Relaxed surfaces of EuP2Os2 (I4/mmm)

Miller indices refer to the conventional cell with roughly a = 4.0 Å, c = 10.9 Å. A slab's termination, or an adsorbate's site, needn't be the most stable one. Unless it was free, the lattice is the bulk crystal's, which may come from another functional.

A (001) slab (4 Eu, 8 Os and 8 P atoms, net moment 27.9 μB), relaxed in r2SCAN:
20
Lattice="4.0553 0 0 0 8.1106 0 0 0 26.1937" pbc="T T F"
Eu 0 0 8.032
P 2.028 1.991 9.207
P 2.028 6.119 9.207
Os 2.028 4.055 10.345
Os 0 2.017 10.409
Os 0 6.094 10.409
Os 2.028 0 10.502
P 0 4.055 11.472
P 0 0 11.586
Eu 2.028 2.086 13.097
Eu 2.028 6.024 13.097
P 0 0 14.608
P 0 4.055 14.721
Os 2.028 0 15.692
Os 0 2.017 15.784
Os 2.028 4.055 15.849
Os 0 6.094 15.784
P 2.028 1.991 16.987
P 2.028 6.119 16.987
Eu 0 0 18.161

A (103) slab (4 Eu, 8 Os and 8 P atoms, net moment 27.6 μB), relaxed in r2SCAN:
20
Lattice="4.0553 0 0 -2.0277 8.1121 0 0 0 24.8503" pbc="T T F"
Os 2.028 2.026 8.206
P 0 7.755 8.204
Eu 2.028 5.282 8.359
P 0 2.756 8.841
Os 0 0.381 9.164
Os 0 6.79 10.35
P 0 4.473 10.86
Eu 2.028 1.969 11.223
P 2.028 7.509 11.235
Os 2.028 5.214 11.654
Os 0 3.918 13.196
P 0 1.622 13.615
Eu 0 7.162 13.627
P 2.028 4.659 13.991
Os 2.028 2.341 14.5
Os 0 0.639 15.686
P 2.028 6.375 16.009
Eu 0 3.85 16.492
P 2.028 1.376 16.646
Os 0 7.105 16.644

A (116) slab (7 Eu, 14 Os and 14 P atoms, net moment 47.5 μB), relaxed in r2SCAN:
35
Lattice="5.7351 0 0 0 10.1394 0 0 0 24.9842" pbc="T T F"
P 0 3.762 7.714
Eu 0 0.469 8.028
Os 1.513 5.537 8.198
Os 4.222 5.537 8.198
P 0 7.274 8.224
P 2.868 1.132 9.087
Os 1.433 3.007 9.39
Os 4.302 3.007 9.39
Eu 2.868 8.09 9.508
P 2.868 4.775 9.863
P 0 8.861 10.726
Os 1.436 0.545 10.871
Os 4.299 0.545 10.871
Eu 0 5.622 11.007
P 0 2.365 11.093
P 2.868 6.514 12.376
Eu 2.868 3.249 12.492
Os 1.423 8.318 12.492
Os 4.312 8.318 12.492
P 2.868 10.122 12.608
P 0 4.132 13.891
Eu 0 0.876 13.978
Os 1.436 5.952 14.113
Os 4.299 5.952 14.113
P 0 7.776 14.258
P 2.868 1.722 15.122
Eu 2.868 8.547 15.477
Os 1.433 3.49 15.595
Os 4.302 3.49 15.595
P 2.868 5.365 15.897
Os 1.513 0.96 16.786
Os 4.222 0.96 16.786
P 0 9.363 16.76
Eu 0 6.028 16.956
P 0 2.735 17.27

A (101) slab (6 Eu, 12 Os and 12 P atoms, net moment 40.8 μB), relaxed in r2SCAN:
30
Lattice="4.0553 0 0 0 11.4742 0 0 0 26.8408" pbc="T T F"
Eu 0 0.134 7.598
Os 2.028 2.133 8.667
P 0 3.138 8.738
Os 0 8.707 8.996
P 2.028 9.648 9.28
P 0 6.654 10.146
P 2.028 0.422 10.168
Os 0 1.5 10.491
Os 2.028 7.706 10.629
Eu 2.028 4.331 11.171
Eu 0 9.971 11.783
Os 2.028 0.967 12.43
Os 0 6.84 12.482
P 0 2.077 12.726
P 2.028 7.893 12.931
P 0 5.019 13.91
P 2.028 10.835 14.114
Os 0 0.47 14.411
Os 2.028 6.072 14.358
Eu 2.028 2.94 15.057
Eu 0 8.581 15.669
Os 0 5.206 16.212
Os 2.028 11.411 16.35
P 0 1.016 16.673
P 2.028 6.258 16.694
P 0 3.264 17.561
Os 2.028 4.204 17.844
P 2.028 9.773 18.103
Os 0 10.778 18.174
Eu 2.028 1.303 19.243

A (001) slab (2 Eu, 4 Os and 4 P atoms, net moment 14 μB), relaxed in r2SCAN with the first 5 atoms held:
10
Lattice="4.0553 0 0 0 4.0553 0 0 0 24.6507" pbc="T T F"
Os 2.028 0 10.413
Os 0 2.028 10.413
P 0 0 11.554
Eu 2.028 2.028 13.097
P 0 0 14.64
Eu 0 0 7.955
P 2.028 2.028 9.193
Os 2.028 0 15.743
Os 0 2.028 15.743
P 2.028 2.028 16.879

A (114) slab (6 Eu, 12 Os and 12 P atoms, net moment 40.5 μB), relaxed in r2SCAN with the first 10 atoms held:
30
Lattice="5.7351 0 0 2.8675 7.8546 0 0 0 26.3832" pbc="T T F"
Eu 2.868 3.667 11.649
P 2.868 0.519 12.481
Os 4.301 6.547 12.628
Os 7.169 6.547 12.628
P 5.735 4.721 12.775
Eu 5.735 1.573 13.608
P 2.868 6.28 14.441
Os 4.301 4.454 14.588
Os 7.169 4.454 14.588
P 2.868 2.628 14.735
Eu 0 0 7.932
P 2.868 4.579 8.426
P 2.868 1.016 8.764
Os 1.353 2.876 8.786
Os 4.382 2.876 8.786
Eu 5.735 5.707 9.728
P 5.735 2.58 10.595
Os 1.455 0.763 10.652
Os 4.281 0.763 10.652
P 2.868 6.803 10.808
Eu 5.735 7.312 15.533
P 5.735 0.468 16.44
P 5.735 4.141 16.403
Os 1.435 2.305 16.518
Os 4.3 2.305 16.518
Eu 2.868 5.038 17.649
Os 1.367 0.082 18.206
Os 4.368 0.082 18.206
P 2.868 1.912 18.337
P 5.735 6.254 18.493
